Relaxed structures: amorphous Si52K30P10B8 oxide

A learned potential made each cell by melting and quenching, and DFT then relaxed it at 0 K.

A cell of the glass, with its volume free (B3K11O60P4Si20), relaxed in r2SCAN+rVV10:
98
Lattice="11.4412 0 0 0 11.4412 0 0 0 11.4412" pbc="T T T"
O 1.048 9.607 0.058
O 6.311 3.189 0.174
O 5.445 7.312 0.243
K 10.13 1.313 0.568
O 10.71 3.851 0.618
K 4.125 4.611 0.947
O 9.875 8.857 0.866
Si 8.349 9.384 0.922
P 10.768 7.589 1.08
Si 2.072 8.728 1.054
O 1.151 0.501 1.592
O 7.322 8.397 1.641
Si 6.137 7.268 1.753
O 2.846 7.393 1.784
O 0.601 8.076 1.814
O 8.391 10.787 1.758
O 10.057 6.571 1.887
O 2.441 2.995 1.994
O 6.612 5.818 2.08
O 2.509 9.931 2.143
B 2.088 11.197 2.311
Si 1.621 1.82 2.571
K 6.216 1.916 2.597
K 0.969 5.02 2.62
O 5.033 7.895 2.85
P 3.583 7.219 3.158
O 2.547 0.591 3.344
O 9.416 0.801 3.319
O 0.207 2.238 3.34
O 3.728 5.747 3.313
K 8.627 5.09 3.432
P 8.514 10.893 3.359
O 9.318 9.77 3.893
O 7.158 11.21 3.885
K 0.398 9.168 4.215
Si 10.567 1.459 4.262
O 2.941 8.008 4.261
K 4.702 10.131 4.503
O 7.286 3.02 4.675
O 11.392 0.252 5.008
K 5.216 4.759 5.027
O 1.657 4.337 5.123
O 9.826 2.426 5.321
Si 8.257 2.627 5.837
O 1.601 1.98 6.004
O 7.755 6.029 5.971
P 2.133 3.463 6.22
Si 0.916 0.561 6.28
O 2.001 10.789 6.418
O 3.578 3.364 6.555
K 1.582 6.614 6.657
O 7.878 1.335 6.794
O 4.141 6.376 6.922
O 8.346 3.847 6.972
B 7.901 5.091 7.035
Si 7.506 7.164 7.192
O 6.183 8.054 7.237
O 8.812 8.08 7.314
O 3.775 9.065 7.269
O 1.311 3.966 7.518
O 11.412 0.632 7.569
Si 4.611 7.681 7.635
Si 2.861 10.301 7.738
O 7.488 5.796 8.186
O 3.754 0.119 8.264
Si 7.769 1.043 8.371
O 10.148 9.915 8.448
K 4.766 4.467 8.587
Si 9.827 8.343 8.568
O 11.148 7.384 8.654
O 6.968 11.091 8.712
Si 10.563 11.437 8.78
O 1.802 9.904 8.896
O 2.213 2.107 8.988
Si 1.174 3.318 9.01
O 9.234 0.861 9.059
O 6.997 2.234 9.176
O 4.537 7.457 9.264
Si 3.344 1.098 9.51
O 11.102 2.946 9.483
O 10.284 5.404 9.867
B 10.512 6.798 9.918
O 9.24 7.619 9.908
O 4.552 2.015 10.019
O 0.059 0.033 10.094
O 1.363 4.447 10.195
Si 6.661 10.622 10.243
O 5.383 9.667 10.322
Si 1.427 10.607 10.341
Si 6.111 2.055 10.563
Si 11.138 4.231 10.608
O 2.684 0.166 10.66
Si 4.625 8.269 10.665
O 7.93 9.848 10.873
O 6.416 0.535 11.124
O 11.296 7.128 11.146
K 7.967 5.268 11.203
O 3.189 8.656 11.232

A cell of the glass, with its volume free (B3K13O63P4Si21), relaxed in r2SCAN+rVV10:
104
Lattice="11.8021 0 0 0 11.8021 0 0 0 11.8021" pbc="T T T"
O 8.838 4.54 0.333
O 0.608 8.892 0.435
O 5.18 8.648 0.454
P 10.236 3.892 0.739
K 8.11 9.694 0.779
O 9.797 2.324 0.905
O 3.775 1.542 1.106
O 3.342 6.832 1.09
O 11.721 11.318 1.328
K 1.323 2.745 1.35
K 3.355 10.736 1.461
O 8.497 0.361 1.589
Si 4.882 7.555 1.669
Si 0.219 8.152 1.823
O 5.821 6.347 1.877
O 0.836 6.669 1.9
O 10.4 8.118 1.977
P 9.211 1.518 2.141
K 5.008 3.73 2.141
O 10.643 4.402 2.061
Si 2.318 6.176 2.404
O 2.533 4.646 2.51
K 8.266 6.121 2.469
O 4.49 8.597 2.852
Si 11.246 11.471 2.866
O 10.499 1.15 2.976
O 8.368 2.497 2.965
O 0.848 9.056 2.982
O 8.144 8.636 3.269
O 10.168 10.382 3.337
Si 9.692 8.795 3.353
O 2.683 7.066 3.723
O 0.763 11.436 3.843
Si 3.663 8.294 4.265
Si 1.19 9.902 4.317
Si 8.312 3.257 4.485
O 8.799 4.729 4.48
O 2.782 9.708 4.466
K 11.399 5.121 4.574
O 10.502 8.055 4.56
O 6.699 3.105 4.861
O 9.157 2.268 5.441
O 4.507 7.985 5.531
K 6.94 8.818 5.559
O 0.377 9.45 5.62
B 10.911 8.735 5.748
B 6.044 3.91 5.766
O 0.031 2.819 5.908
O 6.409 5.267 5.894
O 7.922 11.578 6.011
O 10.669 0.375 6.192
O 9.831 9.633 6.217
Si 10.543 2.043 6.286
K 2.32 1.703 6.404
O 5.036 3.404 6.511
O 9.017 6.458 6.521
Si 9.477 11.144 6.501
O 11.151 7.734 6.843
Si 7.633 5.61 6.888
O 8.103 4.193 7.467
Si 7.556 0.197 7.567
K 3.801 6.716 7.59
P 10.152 6.819 7.568
B 4.335 3.858 7.669
O 3.042 3.952 7.711
O 10.023 2.352 7.86
O 7.426 1.731 8.011
O 6.974 6.613 7.996
O 6.267 11.126 8.1
O 9.008 11.397 8.103
O 10.835 5.651 8.155
Si 8.562 2.898 8.265
K 11.768 10.107 8.447
O 1.815 0.149 8.489
O 9.419 7.712 8.641
O 7.419 9.012 8.607
O 5.184 4.262 8.75
K 0.813 3.815 9.074
Si 7.824 7.36 9.2
P 6.568 10.112 9.272
O 5.195 9.417 9.625
O 8.552 3.257 9.85
Si 2.169 0.239 10.006
O 8.471 5.954 9.974
Si 5.095 3.958 10.338
O 4.191 7.141 10.376
O 7.145 10.8 10.44
O 4.876 2.384 10.586
O 6.871 7.645 10.556
O 3.714 11.772 10.63
K 9.201 0.615 10.652
O 2.192 1.789 10.693
Si 8.066 4.582 10.677
O 1.73 6.121 10.721
Si 5.359 8.186 10.716
K 11.113 6.66 10.783
O 1.226 11.037 10.916
O 6.502 4.429 11.007
O 10.465 10.208 10.978
O 3.966 4.724 11.237
Si 3.178 6.155 11.242
Si 3.736 1.485 11.338
O 11.166 3.916 11.388
Si 0.009 10.373 11.758

A cell of the glass, with its volume free (B3K11O60P4Si20), relaxed in r2SCAN+rVV10:
98
Lattice="11.4479 0 0 0 11.4479 0 0 0 11.4479" pbc="T T T"
Si 3.352 0.655 0.278
O 3.049 10.47 0.326
O 6.094 3.905 0.632
B 11.23 6.708 0.784
K 3.447 4.097 0.892
Si 4.109 9.362 0.857
O 1.08 7.071 0.951
K 9.3 10.178 1.272
O 8.828 1.829 1.647
O 3.353 8.125 1.56
O 10.337 6.724 1.849
O 3.451 1.169 1.875
O 7.161 8.576 1.928
O 5.093 10.049 1.965
O 10.046 4.126 2.185
K 6.602 6.024 2.157
Si 2.044 7.472 2.209
O 11.326 1.96 2.676
Si 9.814 2.572 2.656
P 6.458 9.646 2.672
K 6.262 1.95 2.757
O 2.531 6.1 2.932
Si 10.16 5.56 2.953
O 7.211 10.87 3.033
O 2.348 10.532 3.06
O 1.779 3.735 3.248
Si 3.072 0.495 3.304
O 1.274 8.294 3.343
O 11.01 10.344 3.273
Si 0.981 9.87 3.694
Si 0.94 2.455 3.801
O 8.823 5.722 3.822
O 5.591 4.249 3.932
Si 1.615 5.202 3.923
O 0.043 5.601 3.888
O 5.921 8.899 4.031
O 1.996 1.34 4.173
O 9.21 2.502 4.179
O 4.38 0.481 4.254
K 9.067 9.339 4.771
O 0.147 2.975 5.111
O 1.258 10.077 5.34
P 5.676 4.565 5.392
O 2.087 5.281 5.46
Si 8.595 5.687 5.479
P 5.701 9.301 5.545
Si 10.026 2.922 5.554
O 7.042 5.283 5.7
O 4.663 5.788 5.682
O 4.184 9.725 5.69
O 6.231 10.789 5.729
Si 4.613 11.384 5.785
O 9.489 4.366 6.027
O 9.068 7.018 6.112
O 5.45 3.484 6.389
Si 3.234 5.977 6.385
O 6.257 8.296 6.439
O 2.825 7.552 6.523
P 0.561 10.002 6.708
O 9.952 1.858 6.754
O 11.028 8.912 6.85
O 9.049 11.116 6.836
B 10.068 0.446 6.865
O 4.279 0.755 7.037
O 0.022 11.434 7.053
K 7.023 1.552 7.362
K 11.101 6.318 7.45
O 1.774 9.763 7.721
O 3.164 5.349 7.877
Si 2.643 8.374 7.914
K 8.412 8.917 7.909
K 3.584 2.659 8.505
O 4.057 8.706 8.633
O 1.844 7.336 8.915
O 8.886 6.572 9.073
O 6.323 7.408 9.284
Si 2.652 5.926 9.364
O 6.802 4.817 9.598
Si 7.403 6.292 9.756
Si 4.848 7.853 9.779
O 6.04 2.317 9.963
O 3.996 6.513 10.131
O 1.937 4.8 10.158
K 0.334 10.631 10.222
Si 9.441 7.22 10.546
O 9.778 8.745 10.545
Si 6.809 3.614 10.712
B 6.059 1.229 10.837
K 0.167 3.067 10.754
O 8.382 3.102 10.815
O 9.974 0.9 10.884
O 2.343 1.504 10.889
O 10.745 6.325 11.015
O 4.995 8.774 11.093
O 4.918 0.641 11.236
O 7.264 0.781 11.332
O 8.007 6.656 11.255
Si 8.704 1.614 11.438

A cell of the glass, with its volume free (B3K11O60P4Si20), relaxed in r2SCAN+rVV10:
98
Lattice="11.4844 0 0 0 11.4844 0 0 0 11.4844" pbc="T T T"
O 2.046 4.561 0.002
O 0.861 2.265 0.249
O 8.504 9.536 0.164
O 1.281 9.564 0.527
O 10.971 4.511 0.707
Si 0.922 3.761 0.85
O 3.354 6.588 0.942
K 4.308 10.537 1.177
O 9.857 0.011 1.251
O 10.55 8.242 1.253
Si 8.991 8.64 1.437
O 8.16 7.287 1.722
Si 0.539 8.72 1.69
K 6.377 3.512 1.864
O 1.254 7.358 2.156
O 6.148 8.704 2.2
O 4.591 1.492 2.289
O 6.039 6.114 2.31
O 1.251 3.74 2.407
Si 2.771 6.773 2.451
P 6.757 7.393 2.555
Si 9.113 11.185 2.647
O 8.949 9.588 2.774
O 7.614 0.432 2.89
K 10.615 5.788 2.878
O 0.431 9.696 3.008
O 3.599 7.89 3.257
O 2.591 5.526 3.436
O 2.762 10.669 3.402
P 4.087 1.977 3.618
O 4.098 3.633 3.617
Si 2.373 3.812 3.63
O 2.514 2.034 3.762
O 9.722 0.469 3.957
P 1.562 10.1 4.045
O 7.33 7.48 4.051
O 8.109 2.736 4.164
Si 8.233 1.141 4.255
O 8.146 5.29 4.345
K 5.592 10.331 4.284
B 8.392 6.682 4.585
B 3.356 8.347 4.567
O 4.83 1.458 4.813
O 1.935 8.752 4.774
O 10.328 3.875 4.94
O 1.476 3.981 5.045
K 5.208 5.911 5.036
Si 8.708 3.962 5.074
O 0.773 10.925 5.061
O 9.485 7.11 5.153
O 0.184 1.639 5.519
O 4.221 8.427 5.508
O 7.721 0.536 5.645
Si 0.175 3.222 5.664
B 1.136 0.657 5.825
K 0.816 6.536 5.955
K 9.889 9.422 6.469
O 8.154 3.853 6.564
O 2.086 0.666 6.691
Si 6.918 0.505 7.05
K 3.772 2.659 7.033
O 5.805 10.758 6.983
O 0.009 3.67 7.202
O 4.262 5.351 7.257
O 7.41 8.673 7.376
O 6.438 1.981 7.463
K 3.321 9.95 7.504
Si 7.486 3.22 7.948
P 6.702 9.797 8.048
K 8.963 6.4 8.143
O 2.581 7.383 8.149
O 7.766 11.057 8.138
O 11.365 7.468 8.198
O 1.871 5.001 8.335
Si 3.273 5.882 8.318
O 8.709 2.258 8.495
Si 0.736 3.927 8.618
O 6.935 4.316 8.885
Si 1.197 7.698 9.018
O 1.544 2.609 9.18
O 5.886 9.565 9.257
O 1.398 9.302 9.378
O 11.048 4.382 9.613
O 10.825 1.424 9.73
Si 9.288 1.882 9.94
O 3.765 5.858 9.921
Si 0.849 1.62 10.256
O 1.555 0.169 10.39
K 6.468 6.345 10.462
O 1.435 6.953 10.495
O 10.714 10.33 10.516
O 8.57 0.546 10.561
Si 0.844 10.207 10.568
O 9.063 5.839 10.767
Si 9.973 4.588 10.862
O 9.174 3.123 10.965
Si 2.632 6.013 11.078
Si 9.396 10.859 11.285

A cell of the glass, with its volume free (B3K13O63P4Si21), relaxed in r2SCAN+rVV10:
104
Lattice="11.9712 0 0 0 11.9712 0 0 0 11.9712" pbc="T T T"
K 3.172 0.673 0.151
O 4.053 8.54 0.236
Si 9.636 11.584 0.225
K 10.807 5.424 0.315
P 2.485 8.283 0.375
O 6.554 7.614 0.613
Si 11.573 1.989 0.708
O 2.247 6.953 1.009
O 10.657 10.565 1.12
O 2.057 9.484 1.334
O 8.489 0.058 1.38
O 0.849 1.318 1.386
O 10.6 2.918 1.672
O 8.409 4.501 1.774
K 5.963 2.071 2.012
O 5.317 11.601 2.139
Si 9.31 3.46 2.516
K 8.281 7.061 2.48
Si 10.97 10.837 2.674
Si 8.833 0.609 2.863
Si 1.899 9.924 2.906
O 8.418 2.143 3.014
O 10.442 0.368 3.092
O 0.519 10.719 3.088
O 10.817 6.167 3.155
O 3.029 10.977 3.314
Si 4.677 10.962 3.411
K 2.59 5.803 3.637
O 10.053 9.869 3.645
O 1.82 8.589 3.819
O 5.005 9.363 3.759
O 9.956 3.947 3.959
O 8.128 11.682 4.033
K 0.648 1.728 4.086
O 0.461 4.392 4.088
P 11.09 5.045 4.095
Si 8.921 10.421 4.658
O 5.01 11.751 4.839
O 7.9 9.234 4.935
Si 4.882 8.575 5.164
O 6.057 7.462 5.326
O 8.513 6.697 5.409
O 3.499 7.787 5.361
P 1.964 8.309 5.41
O 10.818 5.461 5.641
O 1.145 7.124 5.73
Si 7.52 7.916 5.798
O 3.621 4.946 6.069
O 9.669 10.928 6.055
O 1.916 9.564 6.197
Si 9.74 6.33 6.427
O 5.14 9.613 6.389
Si 5.208 11.238 6.354
O 11.535 2.078 6.608
K 1.119 4.614 6.721
O 6.694 11.657 6.905
O 10.258 7.783 7.009
O 1.749 0.728 7.413
O 5.823 4.18 7.428
Si 4.372 4.964 7.422
O 7.737 8.34 7.361
O 4.142 11.729 7.416
O 7.205 2.269 7.472
P 9.886 11.243 7.537
Si 0.227 1.178 7.687
O 9.139 5.568 7.733
O 11.308 11.658 7.823
O 8.92 0.373 7.992
Si 7.282 0.728 7.973
B 6.374 3.183 8.137
O 4.676 6.474 8.135
Si 9.206 8.416 8.088
O 9.629 9.97 8.345
Si 3.049 0.471 8.388
K 9.84 3.153 8.429
O 3.75 1.959 8.59
K 3.224 9.197 8.589
O 3.486 4.311 8.694
B 3.195 3.064 9.16
O 0.273 4.383 9.213
O 7.039 6.099 9.239
O 0.12 1.688 9.25
Si 8.672 5.993 9.291
O 6.635 0.663 9.444
Si 5.592 6.751 9.435
O 9.204 7.568 9.443
O 6.199 3.033 9.495
O 2.73 11.61 9.683
Si 0.632 3.078 10.005
O 5.621 8.3 10.028
B 6.161 1.794 10.203
O 2.285 2.926 10.195
O 9.152 4.97 10.354
K 2.145 5.845 10.423
K 0.35 10.795 10.639
O 4.898 6.223 10.874
O 9.038 10.908 10.942
O 1.852 8.523 11.004
O 5.759 1.709 11.439
O 0.02 3.073 11.507
Si 5.342 7.694 11.622
K 6.924 4.529 11.676
K 6.498 10.848 11.732
O 10.564 0.929 11.92
